Relaxed structures: amorphous In46Zn35Sn19 oxide

A learned potential made each cell by melting and quenching, and DFT then relaxed it at 0 K.

A cell of the glass, with its volume free (In20O61Sn8Zn15), relaxed in r2SCAN+rVV10:
104
Lattice="10.9686 0 0 0 10.9686 0 0 0 10.9686" pbc="T T T"
O 3.109 9.297 0.225
O 8.98 4.684 0.256
O 6.459 5.873 0.287
O 5.668 10.74 0.316
O 3.125 6.232 0.364
In 7.157 9.29 0.572
Zn 8.425 6.456 0.695
O 0.138 8.541 0.71
Zn 6.268 1.465 0.845
O 1.944 1.083 1.025
O 9.949 2.1 1.143
O 0.681 4.933 1.081
Sn 1.451 10.054 1.087
Zn 6.656 4.172 1.369
In 4.904 6.813 1.391
Zn 4.338 9.964 1.664
In 3.352 2.36 1.836
Sn 10.046 3.966 1.77
Zn 1.867 6.087 2.03
O 5.325 2.892 2.059
O 5.739 8.579 2.095
Sn 9.205 0.599 2.241
O 8.485 9.665 2.154
O 7.387 1.311 2.343
O 9.112 6.653 2.504
O 0.036 10.593 2.529
In 10.147 8.5 2.755
O 2.504 9.591 2.835
O 4.279 0.62 2.939
O 8.236 4.046 2.864
O 5.877 5.482 2.859
O 2.688 3.949 3.041
O 3.482 6.549 3.048
O 0.818 7.209 3.298
O 10.771 4.14 3.691
In 7.662 5.967 3.809
In 6.011 1.635 3.861
Sn 4.279 4.865 3.913
Zn 6.057 8.95 3.962
O 9.529 1.314 4.128
Zn 2.447 7.859 4.198
Zn 10.816 5.969 4.319
Zn 9.049 3.163 4.424
Zn 1.385 3.291 4.378
Sn 3.208 10.714 4.446
O 1.923 1.406 4.552
O 6.458 10.666 4.644
O 9.979 9.231 4.749
In 0.147 0.045 4.762
O 4.163 8.886 4.779
O 4.734 3.113 4.857
O 7.181 7.711 4.928
O 7.282 4.986 5.647
O 4.566 5.759 5.647
O 1.789 9.898 5.707
O 6.988 1.957 5.912
O 9.903 6.538 5.877
O 4.237 0.582 6.034
O 2.171 7.016 6.14
O 9.527 3.498 6.247
O 1.739 3.839 6.286
Zn 6.14 6.694 6.32
In 8.773 8.606 6.276
In 3.184 2.306 6.421
Zn 6.031 3.636 6.406
Zn 8.84 1.388 6.466
Sn 6.181 0.082 6.589
O 10.695 0.779 6.695
In 3.771 8.335 6.755
Sn 8.747 5.252 7.058
O 8.112 10.472 7.105
Zn 3.351 5.382 7.194
In 0.545 6.769 7.432
O 7.78 7.13 7.504
O 5.468 9.393 7.492
In 0.141 2.868 7.567
O 4.446 3.573 7.647
In 1.119 10.377 7.721
O 1.897 1.455 7.919
O 4.726 6.741 8.047
O 10.65 8.674 8.011
O 10.361 5.17 8.256
O 7.338 4.7 8.447
O 2.823 9.177 8.419
O 6.142 0.905 8.505
O 9.155 2.021 8.498
O 2.095 6.069 8.755
Zn 8.048 0.463 8.938
In 6.592 6.734 9.257
In 4.969 2.595 9.397
In 4.781 10.169 9.388
O 0.65 3.094 9.64
O 3.755 0.925 9.723
In 8.478 3.455 9.717
In 3.279 7.61 9.776
Sn 1.874 1.535 10.001
In 10.01 9.149 9.995
O 0.762 10.727 9.956
In 1.79 4.732 10.317
O 5.39 8.216 10.257
O 8.288 7.846 10.375
O 8.59 10.588 10.524
O 6.633 2.925 10.613
O 3.218 3.209 10.72

A cell of the glass, with its volume free (In18O57Sn8Zn14), relaxed in r2SCAN+rVV10:
97
Lattice="10.7531 0 0 0 10.7531 0 0 0 10.7531" pbc="T T T"
O 10.62 0.61 0.05
O 1.867 3.346 0.031
O 7.253 2.55 0.275
Zn 8.551 6.583 0.278
In 3.304 7.149 0.462
In 6.283 8.587 0.469
O 10.327 8.755 0.491
Zn 6.949 0.799 0.796
Zn 0.927 4.867 0.879
O 7.098 5.258 0.9
Sn 1.168 10.019 0.896
O 3.011 0.079 0.956
In 3.306 2.126 0.983
In 8.765 3.777 1.092
O 9.937 5.563 1.423
O 7.855 7.835 1.55
O 4.709 3.554 1.605
O 4.943 7.464 1.772
O 5.738 10.311 1.815
O 10.492 2.854 1.96
O 2.249 8.275 2.019
O 8.351 0.291 2.137
In 9.358 9.111 2.326
O 2.192 5.332 2.405
Zn 3.958 9.524 2.351
Zn 6.198 6.173 2.575
O 0.31 10.574 2.702
O 2.542 2.353 3
O 8.151 3.305 3.123
Sn 9.358 1.663 3.221
Zn 3.8 4.038 3.239
Zn 9.41 6.086 3.24
Sn 1.616 6.945 3.459
O 10.565 7.784 3.517
In 1 3.685 3.591
In 6.779 10.354 3.672
O 7.644 6.019 3.957
O 3.287 10.235 4.01
O 5.209 5.06 4.103
O 8.302 9.005 4.143
In 1.624 0.675 4.154
O 0.218 5.437 4.383
O 0.006 2.087 4.585
O 5.622 8.882 4.597
O 7.875 1.129 4.659
In 7.284 4.049 4.844
O 2.777 7.309 5.004
O 2.713 4.162 5.121
Zn 9.894 8.502 5.269
In 7.082 7.596 5.363
In 3.818 9.123 5.628
O 10.537 10.226 5.662
O 5.778 3.24 6.038
Sn 4.439 4.857 6.007
Zn 10.061 5.498 6.146
O 2.046 1.031 6.175
O 8.965 7.112 6.216
In 8.712 0.427 6.389
O 8.805 4.039 6.381
Zn 2.059 2.889 6.558
O 5.971 6.182 6.617
Zn 2.054 7.091 6.789
O 7.752 9.368 6.856
O 2.214 9.099 7.187
O 4.871 8.706 7.412
Sn 0.803 10.64 7.351
O 3.763 3.468 7.481
O 0.497 6.411 7.51
O 3.526 6.06 7.574
O 7.222 1.375 7.744
O 10.008 1.304 7.839
Sn 5.389 2.382 7.95
Zn 8.653 7.797 8.018
O 1.145 3.651 8.135
O 4.775 0.478 8.179
In 8.419 3.066 8.183
In 6.444 9.993 8.276
Sn 5.232 6.94 8.406
O 10.228 9.275 8.407
O 6.539 3.927 8.744
Zn 10.612 5.016 8.758
O 1.86 0.621 8.899
In 3.355 9.89 8.933
O 6.955 7.692 9.131
In 2.906 4.44 9.168
O 9.454 6.52 9.38
In 0.459 7.676 9.428
In 0.523 2.142 9.59
O 9.651 3.598 9.79
O 4.455 2.682 9.883
O 4.603 5.622 10
O 4.568 8.412 9.95
Zn 9.352 10.172 9.963
O 1.742 6.047 10.211
O 2.018 8.81 10.169
O 7.397 10.197 10.161
Sn 5.82 3.993 10.717

A cell of the glass, with its volume free (In20O61Sn8Zn15), relaxed in r2SCAN+rVV10:
104
Lattice="10.9637 0 0 0 10.9637 0 0 0 10.9637" pbc="T T T"
O 4.432 10.168 0.138
O 4.748 7.442 0.164
Sn 1.498 1.699 0.312
O 5.817 1.955 0.376
O 10.422 6.351 0.573
O 1.758 7.951 0.594
Zn 10.942 4.32 0.679
O 9.891 9.037 0.738
O 3.167 2.629 0.844
In 7.693 2.654 0.848
Sn 3.167 6.35 0.941
Zn 5.908 0.005 1.158
O 8.992 4.249 1.151
O 1.698 10.834 1.275
O 7.555 6.727 1.513
O 8.749 0.918 1.6
O 1.694 5.2 1.653
O 0.441 2.575 1.86
Zn 4.802 2.398 2.019
O 4.703 5.498 1.967
Zn 8.455 8.451 1.96
O 6.573 9.296 2.011
In 5.617 7.493 2.137
Zn 0.142 6.378 2.353
O 6.682 3.442 2.605
Zn 7.777 5.069 2.569
O 3.449 7.908 2.712
In 1.603 9.29 2.691
O 5.529 0.771 2.926
In 10.251 1.303 3.119
In 1.794 3.578 3.208
O 3.726 2.774 3.63
O 10.917 10.377 3.637
O 0.615 7.682 3.695
O 0.1 5.011 3.78
O 8.389 8.887 3.777
Zn 6.856 10.098 3.841
In 4.636 4.79 3.882
Zn 6.994 2.344 4.174
O 8.269 5.72 4.281
In 4.067 0.67 4.354
O 2.632 10.118 4.367
O 9.106 2.403 4.543
O 5.49 6.767 4.5
O 0.99 2.049 4.569
O 2.679 5.041 4.568
In 3.915 8.28 4.807
O 7.249 0.646 5.031
In 9.579 4.323 5.085
In 9.874 8.723 5.053
O 5.253 9.788 5.06
Zn 1.041 0.004 5.231
O 6.079 4.076 5.164
Sn 1.199 6.246 5.154
Sn 6.983 6.115 5.803
O 2.556 7.423 6.104
O 4.565 1.411 6.227
O 10.725 7.213 6.228
O 10.294 10.38 6.341
In 8.77 1.059 6.415
O 0.372 4.641 6.408
O 7.865 7.825 6.367
In 1.205 2.692 6.549
Zn 5.987 10.803 6.535
In 5.076 3.365 6.856
O 8.499 5.029 6.852
O 1.838 0.61 6.951
O 7.251 2.523 7.146
O 5.882 5.33 7.47
O 10.401 1.941 7.565
O 2.85 3.38 7.64
O 7.595 10.747 7.654
In 10.288 5.893 7.822
Zn 2.323 7.675 8.006
In 3.558 1.142 8.116
In 8.233 8.797 8.128
In 0.319 10.922 8.294
O 5.064 10.644 8.384
Sn 7.665 3.916 8.46
O 4.112 7.954 8.64
O 5.126 2.503 8.807
O 1.131 6.342 8.953
Zn 6.636 1.045 9.065
Zn 2.097 4.552 9.108
O 1.257 9.06 9.088
O 9.401 7.25 9.208
O 9.694 9.869 9.171
O 9.449 4.548 9.256
In 5.244 6.238 9.294
O 6.797 7.828 9.341
Zn 10.139 2.651 9.391
O 2.205 0.689 9.624
O 8.154 2.253 9.739
Sn 5.403 9.169 9.721
O 6.764 4.865 10.011
O 0.895 3.387 10.161
O 3.645 5.107 10.204
Sn 0.056 7.854 10.299
O 10.678 0.974 10.398
Zn 4.486 3.23 10.48
O 7.128 10.512 10.469
In 2.526 9.775 10.64
In 8.45 5.948 10.747
Sn 9.111 10.742 10.901

A cell of the glass, with its volume free (In20O61Sn8Zn15), relaxed in r2SCAN+rVV10:
104
Lattice="11.0344 0 0 0 11.0344 0 0 0 11.0344" pbc="T T T"
O 3.076 2.896 0.012
O 0.607 0.984 0.068
O 9.389 5.064 0.187
Sn 5.246 10.419 0.244
Zn 2.947 7.792 0.472
Sn 2.507 1.053 0.664
O 8.898 1.945 0.732
O 7.817 8.004 0.719
In 5.967 6.927 0.898
O 10.381 8.525 0.973
In 3.16 4.851 1.145
O 4.627 8.65 1.064
Zn 9.316 6.73 1.213
Zn 8.363 3.789 1.41
In 8.563 9.85 1.447
O 4.225 0.628 1.632
O 6.63 10.546 1.764
In 10.635 1.625 1.855
O 2.058 10.455 1.919
O 7.347 5.698 1.993
Zn 5.459 1.917 2.123
O 1.96 7.629 2.279
Sn 0.66 9.188 2.332
O 1.59 1.981 2.41
O 4.546 6.086 2.41
O 6.899 3.041 2.504
O 4.145 3.424 2.544
O 1.717 4.842 2.747
O 10.229 10.736 2.701
O 9.524 2.956 3.058
O 9.986 6.214 3.089
Zn 3.883 7.694 3.237
In 5.886 4.74 3.308
Zn 3.267 0.056 3.376
O 8.258 9.114 3.43
Zn 7.888 1.739 3.557
Sn 2.505 3.204 3.705
In 8.094 7 3.719
In 6.142 9.84 3.845
O 5.911 0.925 3.943
In 1.019 6.495 4
O 4.038 9.482 3.995
O 6.137 7.657 4.11
O 0.193 8.685 4.223
In 9.639 4.413 4.508
O 7.651 5.116 4.65
O 3.217 1.513 4.72
Sn 9.584 9.874 4.74
O 8.32 0.459 4.9
O 2.914 7.081 5.016
O 4.923 4.094 5.1
O 1.992 4.136 5.364
In 5.306 2.069 5.503
O 10.801 5.772 5.709
O 8.698 8.07 5.797
Zn 3.681 8.774 5.849
O 10.058 3.053 6.054
In 3.623 5.422 6.058
Zn 6.587 7.676 6.07
O 5.663 9.365 6.202
O 10.446 10.8 6.243
Zn 6.87 4.77 6.414
Zn 2.83 0.929 6.603
O 6.955 2.84 6.637
In 8.828 1.461 6.718
O 5.514 6.232 6.841
Zn 0.838 9.769 6.9
O 2.777 10.076 6.939
In 0.559 4.033 7.044
Sn 9.827 7.014 7.173
O 0.626 7.91 7.337
O 4.71 1.194 7.359
O 8.319 5.665 7.427
O 1.931 2.204 7.636
O 2.302 5.24 7.703
In 5.749 10.453 7.907
O 7.387 0.625 8.125
O 3.413 7.706 8.386
O 9.598 1.681 8.647
In 5.909 2.487 8.608
O 4.651 4.138 8.571
O 10.764 5.824 8.628
Sn 1.601 6.806 8.802
O 9.235 8.148 8.813
O 0.821 10.413 8.801
In 4.928 6.286 8.895
In 0.512 1.388 9.03
Zn 2.722 9.599 8.99
O 0.566 3.454 9.231
In 2.71 3.647 9.157
In 8.311 5.116 9.396
O 5.901 9.318 9.62
O 7.504 3.254 9.699
O 6.771 6.468 9.845
Zn 7.603 8.363 9.778
Sn 8.187 1.256 10.02
In 10.604 9.25 9.955
O 1.526 8.278 10.226
O 3.466 10.872 10.263
O 6.131 1.077 10.427
Zn 0.056 4.787 10.465
O 1.836 5.477 10.493
O 8.892 10.428 10.496
O 4.219 6.225 10.882

A cell of the glass, with its volume free (In18O57Sn8Zn14), relaxed in r2SCAN+rVV10:
97
Lattice="10.7981 0 0 0 10.7981 0 0 0 10.7981" pbc="T T T"
Sn 9.446 9.777 0.095
O 9.84 1.012 0.352
O 3.548 4.915 0.59
O 3.506 9.816 0.735
In 5.753 9.798 0.803
In 1.009 0.824 1.094
Zn 7.835 1.628 1.085
O 8.974 3.311 1.105
O 7.748 10.308 1.128
In 4.845 3.278 1.191
O 1.531 7.394 1.185
In 7.826 4.986 1.307
O 9.744 5.955 1.336
O 5.822 1.329 1.505
Zn 10.712 4.096 1.825
O 4.938 6.73 1.827
O 9.772 9.1 2.081
In 2.979 6.253 2.249
O 0.658 2.376 2.52
O 6.484 3.791 2.47
Zn 9.178 7.32 2.615
Zn 0.811 8.552 2.72
O 1.467 10.45 2.797
O 3.915 2.445 2.944
O 7.547 6.342 2.944
O 5.494 9.392 2.882
In 3.486 9.898 2.866
O 7.975 1.489 3.276
O 1.902 4.888 3.343
In 8.414 10.233 3.309
Zn 6.02 7.529 3.375
Sn 5.902 2.034 3.471
Zn 2.235 2.95 3.629
O 9.749 4.369 3.627
O 2.81 7.908 3.617
In 9.928 2.229 4.084
O 10.535 7.47 4.076
In 7.703 4.651 4.309
In 0.411 5.592 4.545
O 7.722 8.755 4.578
O 9.967 0.165 4.712
Zn 1.146 0.106 4.828
O 5.669 0.774 4.998
O 6.071 3.508 4.955
O 2.989 10.185 4.977
O 1.177 2.315 5.197
O 5.167 6.947 5.207
Zn 9.172 7.749 5.547
Sn 3.606 8.22 5.468
O 8.775 3.01 5.662
O 8.22 6.013 5.873
Zn 6.648 9.493 6.01
Zn 4.145 0.528 6.161
In 6.943 2.153 6.275
O 0.213 5.334 6.516
O 2.214 7.542 6.652
O 4.783 9.42 6.674
O 7.622 0.221 6.808
In 6.287 6.084 6.879
O 0.848 0.163 6.963
In 9.614 10.755 7.008
O 9.977 8.632 7.091
Sn 1.348 2.249 7.208
In 9.282 4.445 7.182
O 3.161 1.516 7.444
O 7.19 4.181 7.475
O 6.826 8.006 7.586
Zn 1.209 9.009 7.559
Zn 1.669 5.949 7.658
O 5.714 1.874 7.883
O 10.283 2.459 7.986
O 2.052 4.036 8.006
Zn 8.499 8.292 8.477
O 5.14 5.414 8.591
In 5.02 8.702 8.66
Zn 7.086 0.604 8.847
O 2.78 9.638 8.774
Sn 6.062 3.534 9
O 8.712 10.254 9.051
O 9.303 5.004 9.223
O 1.062 7.144 9.172
In 3.635 0.78 9.357
O 5.461 10.549 9.599
O 3.665 7.35 9.678
O 7.564 2.311 9.802
O 4.423 2.768 10.002
In 9.668 2.884 9.967
In 2.457 3.775 9.997
O 9.253 7.848 10.195
O 1.999 1.732 10.313
Sn 10.49 6.233 10.303
O 6.171 8 10.406
Sn 2.213 8.549 10.423
Sn 5.075 6.313 10.616
O 0.682 9.808 10.709
O 0.614 4.379 10.759
O 6.316 4.711 10.753

A cell of the glass, with its volume free (In20O61Sn8Zn15), relaxed in r2SCAN+rVV10:
104
Lattice="11.0534 0 0 0 11.0534 0 0 0 11.0534" pbc="T T T"
O 1.983 5.97 0.041
O 9.895 5.708 0.11
O 5.119 6.49 0.177
In 8.57 4.079 0.253
O 0.199 0.315 0.367
O 8.547 10.742 0.532
In 1.663 7.876 0.586
In 1.78 1.602 0.907
O 3.985 1.317 1.058
Zn 5.098 8.235 1.128
Zn 2.736 4.575 1.216
Sn 10.21 9.91 1.315
Zn 7.914 7.282 1.562
O 8.952 2.845 1.915
O 5.929 3.12 1.916
In 5.679 5.283 1.884
O 7.787 5.331 1.871
Zn 8.3 1.025 1.962
O 1.534 3.356 1.978
O 3.357 8.246 1.999
O 0.887 9.092 2.077
O 9.291 8.345 2.338
O 3.8 5.225 2.64
O 6.154 7.339 2.695
O 1.697 0.553 2.791
Sn 4.964 1.462 2.797
Sn 2.579 9.854 2.975
O 9.65 11.005 3.039
O 6.779 0.704 3.088
O 1.168 6.368 3.112
Sn 8.293 4.036 3.412
O 4.286 10.738 3.502
In 0.82 4.323 3.617
In 3.112 6.827 3.721
In 10.407 7.166 3.748
O 9.926 5.05 3.844
Zn 8.914 9.472 4.223
In 0.243 0.478 4.3
O 4.413 2.578 4.343
O 6.779 4.957 4.467
O 0.574 2.567 4.676
Sn 6.373 7.117 4.746
O 8.428 7.459 4.719
O 2.674 8.741 4.659
O 10.867 9.266 4.688
O 8.198 2.568 4.818
Zn 7.377 0.665 4.911
O 4.527 6.35 5.196
O 5.656 8.984 5.231
O 2.028 4.797 5.544
O 2.36 0.427 5.584
In 2.68 2.605 5.593
In 6.055 3.255 5.632
In 4.206 10.483 5.666
Zn 10.008 2.667 5.894
O 8.088 10.164 5.866
O 10.892 6.774 5.961
In 1.104 8.523 6.1
O 10.355 0.747 6.166
O 5.82 0.912 6.176
In 8.893 6.717 6.722
O 4.372 3.683 6.794
O 6.815 7.103 6.817
O 10.106 4.3 6.928
Sn 3.766 5.572 6.892
O 2.373 7.086 7.057
In 6.51 9.18 7.131
Sn 0.784 5.366 7.15
Zn 1.093 0.541 7.282
O 1.607 2.38 7.359
O 7.26 3.127 7.364
In 9.436 10.374 7.492
O 1.472 9.686 7.723
O 4.532 9.763 7.843
O 9.371 8.338 8.031
In 6.689 1.333 8.086
Zn 8.75 3.9 8.307
O 2.391 4.831 8.325
Zn 3.059 8.465 8.3
O 4.673 6.447 8.501
O 7.483 10.48 8.555
O 8.38 5.836 8.663
O 10.689 0.251 8.788
O 0.122 6.182 8.865
In 2.483 2.811 9.121
O 5.248 1.381 9.489
In 6.479 6.224 9.566
Sn 9.652 7.199 9.75
Zn 0.998 10.231 9.725
O 8.838 2.665 9.785
O 2.435 0.808 9.907
Zn 3.573 5.783 9.98
In 4.144 10.679 9.965
Zn 10.365 1.594 10.116
O 2.648 9.031 10.161
O 0.76 2.996 10.37
Zn 0.463 4.889 10.41
O 6.651 4.324 10.463
Zn 7.366 9.772 10.467
O 3.626 3.847 10.595
O 7.812 7.732 10.623
O 10.793 8.604 10.742
In 5.34 2.765 10.979
O 5.553 9.673 11.047
